Relaxed structures from a DFT study of Al on In's site in In2O3 (Ia-3)

They can include metastable forms and reference structures, such as a clean host or a free molecule. Learned potentials proposed many of the starting structures, and made any amorphous part.

A periodic cell (AlIn63O96, charge +1, net moment 1 μB), relaxed in HSE06:
160
Lattice="-10.1395 0 10.1395 -10.1395 0 -10.1395 0 -10.1395 -10.1395" pbc="T T T"
O -8.939 -9.037 -16.784
O -11.699 -8.938 -16.332
In -10.14 -7.605 -15.554
In -7.597 -9.803 -15.217
O -13.649 -8.954 -14.083
O -9.022 -8.574 -14.021
O -11.259 -6.635 -14.021
O -6.266 -9.021 -13.643
In -9.795 -10.134 -12.678
In -4.729 -10.135 -12.667
In -12.671 -7.615 -12.675
In -7.609 -7.595 -12.675
In -10.485 -5.075 -12.678
O -11.348 -9.046 -11.696
O -8.932 -6.163 -11.696
O -8.575 -8.938 -11.257
O -14.096 -8.603 -11.332
O -3.954 -8.561 -11.327
O -6.184 -6.606 -11.332
O -11.705 -6.271 -11.257
O -11.252 -3.505 -11.34
In -10.14 -7.605 -10.474
In -12.702 -9.825 -10.139
In -2.53 -9.787 -10.138
In -7.578 -5.384 -10.139
In -12.672 -4.727 -10.14
In -15.201 -7.615 -9.797
In -5.08 -7.594 -9.798
In -10.129 -2.543 -9.805
O -16.75 -9.05 -9.026
O -6.634 -8.948 -9.024
O -13.647 -6.262 -9.023
O -3.53 -6.159 -9.025
O -8.567 -3.873 -9.03
O -11.66 -1.182 -9.025
O -11.26 -8.582 -8.945
O -1.119 -8.56 -8.947
O -9.02 -6.628 -8.945
O -14.089 -3.5 -8.942
O -14.008 -9.014 -8.567
O -3.876 -8.985 -8.573
O -16.405 -6.224 -8.573
O -6.272 -6.195 -8.567
O -11.327 -3.948 -8.579
O -8.847 -1.121 -8.6
In -10.483 -10.134 -7.604
In -5.413 -10.136 -7.604
In -17.744 -7.623 -7.604
In -12.667 -7.598 -7.603
In -7.613 -7.612 -7.603
In -2.536 -7.586 -7.605
In -14.867 -5.074 -7.604
In -9.798 -5.075 -7.604
In -4.767 -5.066 -7.598
In -7.581 -2.575 -7.616
In -12.666 -2.532 -7.605
In -10.46 -0.001 -7.613
O -8.942 -9.032 -6.634
O -11.338 -6.178 -6.634
O -1.201 -6.173 -6.644
O -16.411 -3.963 -6.638
O -6.275 -3.965 -6.613
O -14.008 -1.107 -6.638
O -16.32 -8.578 -6.266
O -6.185 -8.58 -6.252
O -14.095 -6.63 -6.251
O -3.96 -6.631 -6.266
O -9.026 -3.507 -6.267
O -11.243 -1.556 -6.269
O -11.704 -8.941 -6.18
O -18.72 -6.272 -6.192
O -8.576 -6.269 -6.18
O -13.646 -3.867 -6.186
O -3.516 -3.871 -6.249
O -6.624 -1.199 -6.249
In -10.14 -7.605 -5.414
In -15.21 -2.535 -5.414
In -5.07 -2.535 -5.406
In -7.603 -9.807 -5.067
In -12.677 -5.403 -5.067
In -2.544 -5.407 -5.077
In -17.748 -4.736 -5.072
In -7.617 -4.736 -5.056
In -12.672 -0.333 -5.072
In -15.215 -7.591 -4.717
In -5.066 -7.619 -4.717
In -10.145 -2.534 -4.726
O -1.575 -3.874 -3.967
O -8.566 -1.196 -3.966
O -13.648 -8.935 -3.949
O -9.023 -8.577 -3.879
O -11.257 -6.632 -3.879
O -16.77 -6.255 -3.944
O -6.632 -6.274 -3.949
O -11.725 -3.864 -3.938
O -16.319 -3.509 -3.861
O -6.185 -3.506 -3.872
O -14.101 -1.562 -3.861
O -3.956 -1.564 -3.872
O -6.27 -9.06 -3.473
O -3.875 -6.188 -3.504
O -14.01 -6.149 -3.473
O -19.076 -3.958 -3.495
O -8.95 -3.951 -3.503
O -11.344 -1.112 -3.495
In -12.675 -7.605 -2.541
In -7.605 -7.605 -2.541
In -10.483 -5.07 -2.55
In -5.412 -5.075 -2.528
In -15.543 -5.043 -2.506
In -17.725 -2.561 -2.513
In -12.694 -2.509 -2.513
In -7.604 -2.535 -2.532
In -2.537 -2.535 -2.532
In -14.877 -0.027 -2.507
O -11.328 -9.02 -1.569
O -8.952 -6.189 -1.568
O -3.878 -3.952 -1.563
O -6.263 -1.118 -1.563
O -14.091 -3.838 -1.456
O -16.328 -1.233 -1.458
O -6.186 -6.649 -1.187
O -11.267 -3.496 -1.206
O -19.152 -1.574 -1.205
O -9.028 -1.565 -1.2
O -8.566 -8.95 -1.126
O -11.713 -6.26 -1.126
O -6.642 -3.883 -1.106
O -3.499 -1.187 -1.106
O -16.65 -3.786 -1.013
O -13.769 -1.284 -1.013
In -10.14 -7.605 -0.351
Al -15.211 -2.534 -0.443
In -5.07 -2.535 -0.339
In -12.677 -4.72 -0.059
In -17.741 -0.351 -0.058
In -7.611 -5.422 0.002
In -7.608 -0.343 -0.001
In -10.152 -2.527 0.335
O -8.621 -3.888 1.115
O -14.379 -3.289 1.129
O -16.044 -1.779 1.128
O -11.713 -1.197 1.11
O -9.022 -6.65 1.193
O -6.192 -1.569 1.198
O -11.434 -3.949 1.539
O -8.954 -1.122 1.561
In -9.82 -5.069 2.526
In -12.699 -2.495 2.524
In -7.614 -2.538 2.535
In -15.514 -0.005 2.541
O -14.005 -1.106 3.526
O -9.037 -3.514 3.87
O -11.254 -1.564 3.872
O -6.634 -1.203 3.954
In -12.664 -0.334 5.083
In -10.135 -2.536 5.414
O -8.555 -1.206 6.202
O -11.33 -1.119 6.636
In -9.797 0 7.59

A periodic cell (AlIn63O96), relaxed in HSE06:
160
Lattice="-10.1395 0 10.1395 -10.1395 0 -10.1395 0 -10.1395 -10.1395" pbc="T T T"
In -10.539 -10.086 -17.773
O -8.984 -9.028 -16.785
O -11.852 -8.871 -16.447
In -10.193 -7.634 -15.607
In -7.62 -9.795 -15.209
O -13.636 -8.952 -14.08
O -11.252 -6.646 -14.053
O -9.042 -8.573 -14.033
O -6.265 -9.025 -13.638
In -9.797 -10.137 -12.678
In -12.676 -7.603 -12.68
In -7.605 -7.604 -12.674
In -10.485 -5.07 -12.688
O -11.332 -9.017 -11.706
O -8.945 -6.184 -11.709
O -8.568 -8.943 -11.253
O -14.091 -8.571 -11.33
O -3.959 -8.563 -11.295
O -6.169 -6.636 -11.315
O -11.705 -6.259 -11.273
O -11.254 -3.499 -11.334
In -10.136 -7.602 -10.487
In -12.674 -9.794 -10.14
In -2.565 -9.741 -10.086
In -7.591 -5.414 -10.139
In -12.672 -4.722 -10.143
In -15.211 -7.605 -9.794
In -10.14 -2.52 -9.794
In -5.017 -7.575 -9.74
O -16.777 -8.948 -9.017
O -6.596 -8.94 -9.021
O -13.638 -6.262 -9.026
O -8.57 -3.875 -9.024
O -11.717 -1.156 -9.028
O -11.253 -8.567 -8.946
O -1.239 -8.427 -8.87
O -9.006 -6.635 -8.95
O -3.358 -6.338 -8.901
O -14.088 -3.503 -8.947
O -14.017 -9.027 -8.567
O -16.401 -6.188 -8.571
O -6.226 -6.181 -8.562
O -11.329 -3.935 -8.574
O -8.964 -1.098 -8.573
O -3.802 -8.902 -8.426
In -5.385 -10.109 -7.592
In -17.751 -7.604 -7.602
In -12.675 -7.604 -7.604
In -7.599 -7.605 -7.606
Al -2.536 -7.605 -7.604
In -14.864 -5.069 -7.605
In -9.792 -5.065 -7.607
In -4.672 -5.123 -7.574
In -12.673 -2.528 -7.603
In -7.605 -2.535 -7.604
O -1.269 -6.307 -6.782
O -8.948 -9.021 -6.637
O -11.333 -6.182 -6.642
O -16.408 -3.959 -6.635
O -6.246 -3.971 -6.636
O -14.023 -1.129 -6.643
O -16.344 -8.574 -6.258
O -6.199 -8.566 -6.256
O -3.832 -6.782 -6.338
O -14.097 -6.642 -6.262
O -9.026 -3.498 -6.265
O -11.258 -1.526 -6.269
O -11.712 -8.947 -6.182
O -18.754 -6.269 -6.187
O -8.573 -6.262 -6.191
O -13.641 -3.878 -6.188
O -3.493 -3.914 -6.181
O -6.641 -1.195 -6.184
In -10.139 -7.604 -5.415
In -15.215 -2.536 -5.412
In -5.07 -2.549 -5.414
In -7.607 -9.797 -5.064
In -2.506 -5.468 -5.122
In -12.676 -5.415 -5.069
In -17.758 -4.733 -5.075
In -7.601 -4.727 -5.072
In -12.687 -0.314 -5.1
In -5.04 -7.616 -4.755
In -15.214 -7.607 -4.721
In -10.146 -2.522 -4.733
O -16.782 -6.266 -3.955
O -6.623 -6.271 -3.969
O -11.706 -3.871 -3.959
O -1.567 -3.894 -3.971
O -8.575 -1.196 -3.953
O -13.644 -8.95 -3.935
O -9.029 -8.574 -3.87
O -11.258 -6.638 -3.878
O -16.328 -3.51 -3.876
O -6.186 -3.504 -3.874
O -14.094 -1.564 -3.881
O -3.956 -1.57 -3.874
O -6.259 -9.023 -3.505
O -14.018 -6.192 -3.503
O -3.871 -6.188 -3.544
O -19.084 -3.954 -3.504
O -8.946 -3.952 -3.509
O -11.342 -1.101 -3.517
In -9.803 -10.134 -2.521
In -12.674 -7.606 -2.528
In -7.605 -7.605 -2.534
In -15.552 -5.072 -2.531
In -10.483 -5.064 -2.536
In -5.407 -5.075 -2.548
In -17.743 -2.533 -2.536
In -12.675 -2.535 -2.534
In -7.607 -2.537 -2.532
In -2.535 -2.535 -2.534
In -14.867 -0.005 -2.533
In -4.725 0 -2.52
O -8.952 -6.186 -1.563
O -14.008 -3.969 -1.552
O -3.874 -3.955 -1.571
O -16.403 -1.118 -1.559
O -6.266 -1.116 -1.565
O -11.339 -9.022 -1.525
O -6.181 -6.635 -1.199
O -11.256 -3.506 -1.188
O -19.164 -1.565 -1.195
O -9.022 -1.56 -1.193
O -8.587 -8.938 -1.1
O -11.714 -6.257 -1.128
O -16.775 -3.874 -1.115
O -6.63 -3.876 -1.117
O -13.644 -1.199 -1.11
O -3.504 -1.176 -1.098
In -10.171 -7.593 -0.314
In -15.204 -2.548 -0.336
In -5.068 -2.531 -0.342
In -7.603 -5.412 -0.005
In -12.663 -4.755 0.031
In -17.748 -0.343 0.003
In -7.592 -0.336 0.006
In -10.135 -2.533 0.343
O -8.576 -3.881 1.117
O -11.708 -1.191 1.119
O -9.011 -6.644 1.188
O -14.092 -3.544 1.2
O -16.324 -1.572 1.197
O -6.171 -1.553 1.202
O -11.327 -3.941 1.574
O -8.941 -1.111 1.566
In -9.826 -5.1 2.524
In -12.677 -2.541 2.534
In -7.605 -2.535 2.535
In -15.558 -0.004 2.538
In -10.486 -0.001 2.536
O -14.021 -1.134 3.505
O -9.039 -3.517 3.869
O -11.262 -1.567 3.878
O -6.634 -1.188 3.954
In -12.678 -0.348 5.075
In -10.143 -2.538 5.413
O -8.58 -1.193 6.188
O -11.336 -1.114 6.642

A periodic cell (AlIn63O96, charge +1, net moment 1 μB), relaxed in DD-r2SCAN (23.2% exact exchange):
160
Lattice="-10.079 0 10.079 -10.079 0 -10.079 0 -10.079 -10.079" pbc="T T T"
O -8.883 -8.981 -16.681
O -11.629 -8.884 -16.229
In -10.075 -7.561 -15.46
In -7.548 -9.744 -15.129
O -13.565 -8.901 -14.002
O -8.969 -8.522 -13.933
O -11.187 -6.596 -13.934
O -6.229 -8.969 -13.559
In -9.736 -10.072 -12.603
In -4.701 -10.073 -12.593
In -12.596 -7.569 -12.597
In -7.563 -7.548 -12.599
In -10.423 -5.044 -12.601
O -11.283 -8.996 -11.624
O -8.877 -6.123 -11.626
O -14.017 -8.548 -11.268
O -3.93 -8.506 -11.261
O -6.145 -6.563 -11.263
O -11.183 -3.482 -11.275
O -8.524 -8.881 -11.186
O -11.635 -6.235 -11.187
In -10.08 -7.559 -10.411
In -12.63 -9.767 -10.076
In -2.516 -9.73 -10.077
In -7.537 -5.348 -10.079
In -12.598 -4.699 -10.079
In -15.113 -7.566 -9.738
In -5.051 -7.548 -9.741
In -10.073 -2.522 -9.744
O -16.658 -8.956 -8.976
O -6.594 -8.893 -8.974
O -13.565 -6.227 -8.971
O -3.513 -6.108 -8.968
O -8.521 -3.849 -8.98
O -11.608 -1.177 -8.972
O -11.192 -8.531 -8.89
O -1.11 -8.508 -8.89
O -8.971 -6.589 -8.89
O -14.01 -3.479 -8.887
O -13.924 -8.966 -8.515
O -3.852 -8.926 -8.522
O -16.31 -6.167 -8.521
O -6.239 -6.16 -8.514
O -11.264 -3.926 -8.526
O -8.824 -1.11 -8.539
In -10.418 -10.069 -7.562
In -5.38 -10.073 -7.558
In -17.633 -7.575 -7.56
In -12.596 -7.553 -7.556
In -7.572 -7.569 -7.559
In -2.514 -7.544 -7.559
In -14.78 -5.039 -7.558
In -9.74 -5.04 -7.558
In -12.594 -2.515 -7.559
In -7.529 -2.548 -7.59
In -10.399 -0.003 -7.565
In -4.748 -5.069 -7.523
O -8.888 -8.98 -6.594
O -11.271 -6.139 -6.594
O -1.196 -6.133 -6.605
O -16.316 -3.937 -6.596
O -6.235 -3.941 -6.581
O -13.925 -1.095 -6.596
O -16.214 -8.531 -6.232
O -6.147 -8.525 -6.22
O -14.013 -6.587 -6.213
O -3.934 -6.604 -6.224
O -18.605 -6.235 -6.152
O -3.493 -3.854 -6.221
O -8.968 -3.48 -6.235
O -11.178 -1.55 -6.229
O -6.585 -1.195 -6.204
O -11.636 -8.886 -6.141
O -8.523 -6.232 -6.142
O -13.565 -3.84 -6.145
In -10.077 -7.56 -5.381
In -15.118 -2.519 -5.379
In -5.042 -2.516 -5.378
In -7.558 -9.747 -5.036
In -12.601 -5.369 -5.036
In -2.524 -5.377 -5.043
In -17.638 -4.71 -5.042
In -7.57 -4.704 -5.031
In -12.593 -0.336 -5.038
In -5.038 -7.577 -4.685
In -15.125 -7.546 -4.691
In -10.084 -2.52 -4.698
O -13.567 -8.88 -3.93
O -8.971 -8.527 -3.85
O -11.185 -6.596 -3.856
O -16.666 -6.22 -3.919
O -6.593 -6.237 -3.931
O -11.656 -3.841 -3.91
O -1.566 -3.847 -3.948
O -6.143 -3.484 -3.851
O -3.933 -1.553 -3.853
O -8.516 -1.19 -3.945
O -16.212 -3.493 -3.834
O -14.012 -1.56 -3.832
O -6.232 -9.005 -3.459
O -3.849 -6.148 -3.484
O -18.96 -3.941 -3.478
O -8.891 -3.93 -3.484
O -11.278 -1.108 -3.466
O -13.918 -6.108 -3.444
In -12.591 -7.569 -2.531
In -7.554 -7.565 -2.521
In -15.443 -5.011 -2.482
In -10.408 -5.048 -2.541
In -5.38 -5.043 -2.515
In -17.622 -2.547 -2.505
In -12.62 -2.498 -2.485
In -7.557 -2.517 -2.52
In -2.521 -2.518 -2.517
In -14.783 -0.024 -2.498
O -11.257 -8.978 -1.557
O -8.89 -6.156 -1.559
O -3.852 -3.93 -1.556
O -6.228 -1.107 -1.555
O -16.23 -1.223 -1.497
O -14 -3.823 -1.408
O -6.143 -6.604 -1.185
O -11.186 -3.485 -1.202
O -19.03 -1.572 -1.194
O -8.976 -1.555 -1.196
O -8.498 -8.911 -1.109
O -11.625 -6.246 -1.121
O -6.604 -3.854 -1.099
O -3.481 -1.18 -1.101
O -16.556 -3.755 -1.004
O -13.696 -1.276 -0.995
Al -15.169 -2.481 -0.442
In -10.06 -7.579 -0.346
In -5.041 -2.519 -0.337
In -12.569 -4.724 -0.073
In -7.564 -5.386 0.002
In -17.605 -0.375 -0.032
In -7.562 -0.34 -0.002
In -10.088 -2.509 0.33
O -8.573 -3.86 1.105
O -14.343 -3.255 1.117
O -16.04 -1.7 1.093
O -11.644 -1.198 1.103
O -8.972 -6.606 1.189
O -6.153 -1.559 1.193
O -11.379 -3.932 1.529
O -8.899 -1.111 1.552
In -9.759 -5.041 2.511
In -12.594 -2.481 2.532
In -7.569 -2.521 2.521
In -15.435 -0.019 2.5
O -13.918 -1.107 3.491
O -8.988 -3.492 3.844
O -11.175 -1.549 3.852
O -6.595 -1.196 3.934
In -12.589 -0.33 5.052
In -10.071 -2.521 5.385
O -8.504 -1.203 6.159
O -11.263 -1.109 6.599
In -9.728 -0.008 7.556

A periodic cell (AlIn63O96), relaxed in DD-r2SCAN (23.2% exact exchange):
160
Lattice="-10.079 0 10.079 -10.079 0 -10.079 0 -10.079 -10.079" pbc="T T T"
In -10.474 -10.027 -17.668
O -8.928 -8.977 -16.684
O -11.781 -8.817 -16.346
In -10.133 -7.59 -15.512
In -7.574 -9.738 -15.118
O -13.555 -8.896 -13.998
O -11.182 -6.607 -13.965
O -8.991 -8.521 -13.946
O -6.231 -8.975 -13.557
In -9.74 -10.077 -12.601
In -12.601 -7.557 -12.604
In -7.56 -7.56 -12.598
In -10.422 -5.04 -12.612
O -11.267 -8.966 -11.636
O -8.889 -6.144 -11.639
O -14.01 -8.52 -11.265
O -11.184 -3.479 -11.269
O -8.517 -8.888 -11.183
O -3.939 -8.513 -11.23
O -6.129 -6.598 -11.25
O -11.636 -6.224 -11.202
In -10.076 -7.557 -10.423
In -12.599 -9.736 -10.079
In -7.546 -5.381 -10.078
In -12.597 -4.695 -10.082
In -2.551 -9.685 -10.025
In -15.12 -7.56 -9.735
In -4.988 -7.529 -9.684
In -10.08 -2.506 -9.736
O -16.677 -8.892 -8.965
O -6.557 -8.885 -8.971
O -13.557 -6.228 -8.975
O -8.519 -3.849 -8.974
O -11.647 -1.153 -8.976
O -11.183 -8.516 -8.89
O -8.956 -6.596 -8.894
O -3.339 -6.302 -8.85
O -14.007 -3.482 -8.891
O -1.229 -8.378 -8.816
O -13.932 -8.976 -8.515
O -16.306 -6.149 -8.519
O -6.193 -6.142 -8.511
O -11.264 -3.916 -8.522
O -8.909 -1.089 -8.52
O -3.778 -8.852 -8.377
In -17.645 -7.559 -7.556
In -12.6 -7.56 -7.558
In -7.554 -7.561 -7.561
Al -2.521 -7.56 -7.558
In -14.776 -5.039 -7.559
In -9.735 -5.036 -7.562
In -12.597 -2.514 -7.557
In -7.56 -2.52 -7.558
In -5.352 -10.049 -7.548
In -4.646 -5.093 -7.528
O -1.263 -6.267 -6.74
O -8.893 -8.97 -6.598
O -11.268 -6.143 -6.602
O -6.212 -3.951 -6.597
O -16.313 -3.938 -6.595
O -13.937 -1.12 -6.604
O -3.813 -6.741 -6.301
O -16.243 -8.523 -6.223
O -6.16 -8.514 -6.222
O -14.016 -6.603 -6.227
O -8.522 -6.227 -6.151
O -8.975 -3.477 -6.23
O -11.187 -1.517 -6.234
O -11.643 -8.891 -6.142
O -18.642 -6.235 -6.146
O -13.56 -3.853 -6.148
O -3.473 -3.888 -6.141
O -6.601 -1.191 -6.143
In -10.079 -7.559 -5.382
In -15.124 -2.522 -5.379
In -5.04 -2.534 -5.38
In -2.49 -5.434 -5.091
In -12.611 -0.312 -5.069
In -7.562 -9.739 -5.034
In -12.601 -5.383 -5.038
In -17.652 -4.706 -5.044
In -7.557 -4.7 -5.041
In -15.123 -7.563 -4.694
In -5.01 -7.57 -4.727
In -10.086 -2.507 -4.705
O -13.563 -8.895 -3.915
O -11.189 -6.599 -3.852
O -16.682 -6.231 -3.934
O -6.584 -6.237 -3.948
O -1.559 -3.868 -3.95
O -11.637 -3.846 -3.937
O -16.228 -3.489 -3.851
O -14.013 -1.555 -3.855
O -8.524 -1.191 -3.932
O -8.979 -8.523 -3.845
O -6.147 -3.484 -3.848
O -3.936 -1.561 -3.848
O -6.224 -8.972 -3.484
O -13.932 -6.153 -3.481
O -3.846 -6.147 -3.522
O -18.968 -3.933 -3.483
O -8.892 -3.932 -3.488
O -11.277 -1.091 -3.495
In -9.746 -10.074 -2.506
In -12.599 -7.562 -2.513
In -7.56 -7.56 -2.519
In -15.459 -5.042 -2.516
In -10.421 -5.035 -2.52
In -5.374 -5.045 -2.532
In -17.637 -2.518 -2.521
In -12.6 -2.52 -2.519
In -7.562 -2.522 -2.517
In -2.521 -2.52 -2.519
In -14.779 -0.005 -2.518
In -4.699 0 -2.505
O -8.897 -6.147 -1.554
O -3.849 -3.935 -1.562
O -16.307 -1.108 -1.55
O -6.231 -1.107 -1.555
O -11.275 -8.972 -1.516
O -13.923 -3.949 -1.543
O -6.142 -6.596 -1.193
O -11.187 -3.485 -1.183
O -19.052 -1.556 -1.19
O -8.972 -1.551 -1.187
O -8.536 -8.883 -1.09
O -11.645 -6.223 -1.119
O -6.591 -3.852 -1.107
O -16.675 -3.849 -1.106
O -13.563 -1.194 -1.1
O -3.483 -1.172 -1.088
In -10.11 -7.549 -0.311
In -15.114 -2.533 -0.333
In -5.038 -2.517 -0.339
In -7.559 -5.38 -0.004
In -12.589 -4.728 0.031
In -17.642 -0.34 0.003
In -7.547 -0.334 0.006
In -10.075 -2.519 0.341
O -8.525 -3.857 1.108
O -11.64 -1.187 1.11
O -8.961 -6.605 1.184
O -14.013 -3.523 1.196
O -16.224 -1.563 1.192
O -6.132 -1.544 1.197
O -11.263 -3.92 1.566
O -8.886 -1.102 1.557
In -9.768 -5.07 2.51
In -12.602 -2.526 2.519
In -7.56 -2.52 2.521
In -15.464 -0.004 2.524
In -10.423 -0.001 2.521
O -13.935 -1.124 3.484
O -8.989 -3.496 3.844
O -11.193 -1.558 3.853
O -6.595 -1.183 3.933
In -12.603 -0.345 5.044
In -10.082 -2.523 5.38
O -8.529 -1.188 6.148
O -11.271 -1.105 6.603

A periodic cell (AlIn63O96, charge +1, net moment 1 μB), relaxed in r2SCAN:
160
Lattice="-10.1569 0 10.1569 -10.1569 0 -10.1569 0 -10.1569 -10.1569" pbc="T T T"
O -8.954 -9.051 -16.812
O -11.722 -8.953 -16.358
In -10.157 -7.618 -15.58
In -7.609 -9.819 -15.243
O -13.672 -8.969 -14.108
O -9.038 -8.587 -14.043
O -11.277 -6.648 -14.044
O -6.277 -9.038 -13.666
In -9.811 -10.151 -12.7
In -4.736 -10.152 -12.69
In -12.693 -7.628 -12.696
In -7.622 -7.608 -12.696
In -10.504 -5.084 -12.7
O -11.368 -9.063 -11.717
O -8.947 -6.173 -11.717
O -14.122 -8.615 -11.353
O -6.193 -6.62 -11.353
O -11.27 -3.509 -11.36
O -8.588 -8.953 -11.275
O -3.962 -8.575 -11.347
O -11.727 -6.282 -11.275
In -10.158 -7.618 -10.492
In -12.724 -9.842 -10.156
In -2.535 -9.804 -10.155
In -7.591 -5.393 -10.156
In -12.695 -4.735 -10.158
In -15.226 -7.626 -9.815
In -5.089 -7.609 -9.815
In -10.148 -2.547 -9.82
O -16.783 -9.052 -9.042
O -6.647 -8.962 -9.04
O -11.279 -8.595 -8.96
O -1.12 -8.574 -8.96
O -9.036 -6.64 -8.959
O -13.668 -6.273 -9.04
O -3.533 -6.183 -9.042
O -8.583 -3.878 -9.046
O -14.115 -3.505 -8.956
O -11.686 -1.185 -9.042
O -14.032 -9.031 -8.581
O -3.882 -9.005 -8.586
O -16.433 -6.23 -8.586
O -6.284 -6.205 -8.581
O -11.348 -3.956 -8.591
O -8.873 -1.119 -8.61
In -10.501 -10.152 -7.616
In -5.423 -10.154 -7.616
In -17.775 -7.635 -7.617
In -12.689 -7.61 -7.615
In -7.626 -7.625 -7.615
In -2.54 -7.6 -7.617
In -14.892 -5.081 -7.616
In -9.814 -5.083 -7.617
In -4.771 -5.075 -7.616
In -7.596 -2.574 -7.634
In -12.689 -2.536 -7.617
In -10.48 0 -7.625
O -1.204 -6.184 -6.655
O -8.958 -9.048 -6.644
O -11.357 -6.187 -6.645
O -16.439 -3.97 -6.65
O -6.285 -3.968 -6.634
O -14.033 -1.108 -6.649
O -16.345 -8.592 -6.278
O -6.196 -8.593 -6.264
O -14.119 -6.642 -6.263
O -3.969 -6.644 -6.278
O -3.52 -3.878 -6.261
O -9.041 -3.509 -6.278
O -11.262 -1.561 -6.28
O -6.638 -1.2 -6.261
O -11.727 -8.956 -6.19
O -18.75 -6.282 -6.201
O -8.588 -6.28 -6.189
O -13.668 -3.873 -6.194
In -10.157 -7.618 -5.421
In -15.236 -2.539 -5.422
In -5.079 -2.539 -5.419
In -7.617 -9.824 -5.074
In -12.698 -5.412 -5.074
In -2.549 -5.416 -5.086
In -17.778 -4.743 -5.08
In -7.629 -4.742 -5.067
In -12.694 -0.334 -5.08
In -15.24 -7.604 -4.725
In -5.076 -7.631 -4.725
In -10.164 -2.539 -4.733
O -13.669 -8.95 -3.957
O -16.8 -6.266 -3.951
O -6.646 -6.285 -3.958
O -1.578 -3.879 -3.975
O -8.58 -1.199 -3.975
O -9.04 -8.591 -3.882
O -11.275 -6.645 -3.882
O -11.748 -3.869 -3.943
O -16.346 -3.514 -3.866
O -6.195 -3.511 -3.882
O -14.126 -1.565 -3.866
O -3.963 -1.567 -3.882
O -6.282 -9.075 -3.478
O -14.033 -6.16 -3.478
O -3.881 -6.197 -3.509
O -19.108 -3.966 -3.498
O -8.966 -3.96 -3.506
O -11.364 -1.112 -3.498
In -12.696 -7.617 -2.543
In -7.619 -7.619 -2.543
In -15.57 -5.053 -2.511
In -10.504 -5.077 -2.548
In -5.422 -5.083 -2.533
In -17.756 -2.568 -2.514
In -12.717 -2.51 -2.514
In -7.617 -2.539 -2.537
In -2.541 -2.539 -2.537
In -14.902 -0.025 -2.511
O -11.347 -9.035 -1.571
O -8.968 -6.2 -1.571
O -3.884 -3.96 -1.568
O -6.274 -1.118 -1.568
O -14.12 -3.84 -1.47
O -16.352 -1.238 -1.472
O -6.196 -6.66 -1.191
O -11.289 -3.498 -1.204
O -19.182 -1.58 -1.204
O -9.045 -1.569 -1.203
O -8.575 -8.969 -1.12
O -11.739 -6.266 -1.121
O -6.655 -3.888 -1.109
O -3.503 -1.19 -1.108
O -16.675 -3.79 -1.003
O -13.797 -1.289 -1.003
Al -15.236 -2.539 -0.433
In -10.157 -7.618 -0.349
In -5.079 -2.539 -0.34
In -12.711 -4.719 -0.051
In -17.761 -0.36 -0.05
In -7.623 -5.431 0.002
In -7.621 -0.344 -0.001
In -10.167 -2.532 0.336
O -8.629 -3.893 1.116
O -14.369 -3.327 1.105
O -16.105 -1.75 1.105
O -11.733 -1.2 1.111
O -9.038 -6.661 1.198
O -6.201 -1.573 1.2
O -11.443 -3.96 1.547
O -8.968 -1.122 1.566
In -9.835 -5.078 2.532
In -12.718 -2.505 2.524
In -7.626 -2.542 2.539
In -15.544 -0.004 2.54
O -14.03 -1.111 3.523
O -9.053 -3.518 3.878
O -11.274 -1.569 3.878
O -6.647 -1.206 3.963
In -12.686 -0.336 5.09
In -10.152 -2.539 5.424
O -8.568 -1.21 6.214
O -11.35 -1.119 6.651
In -9.811 -0.001 7.609
